Relaxed crystal structures

YBO3 (R32), relaxed in r2SCAN:
{"group": "R32", "cell": {"a": 4.884, "c": 8.677}, "sites": [["Y", "3a", 0, 0, 0], ["B", "3b", 0, 0, 0.5], ["O", "9e", 0.2817, 0, 0.5]]}

YBO3 (P6322), relaxed in r2SCAN:
{"group": "P6_322", "cell": {"a": 4.948, "c": 5.642}, "sites": [["Y", "2c", "1/3", "2/3", 0.25], ["B", "2a", 0, 0, 0], ["O", "6g", 0.2782, 0, 0]]}

YOF (I-4m2), relaxed in r2SCAN:
{"group": "I-4m2", "cell": {"a": 4.271, "c": 11.567}, "sites": [["Y", "2a", 0, 0, 0], ["Y", "2c", 0, 0.5, 0.25], ["F", "4e", 0, 0, 0.2098], ["O", "4f", 0, 0.5, 0.0616]]}

YOF (Imma), relaxed in r2SCAN:
{"group": "Imma", "cell": {"a": 4.307, "b": 4.268, "c": 11.517}, "sites": [["Y", "4e", 0, 0.25, 0.1134], ["O", "4e", 0, 0.25, 0.9242], ["F", "4e", 0, 0.25, 0.3222]]}
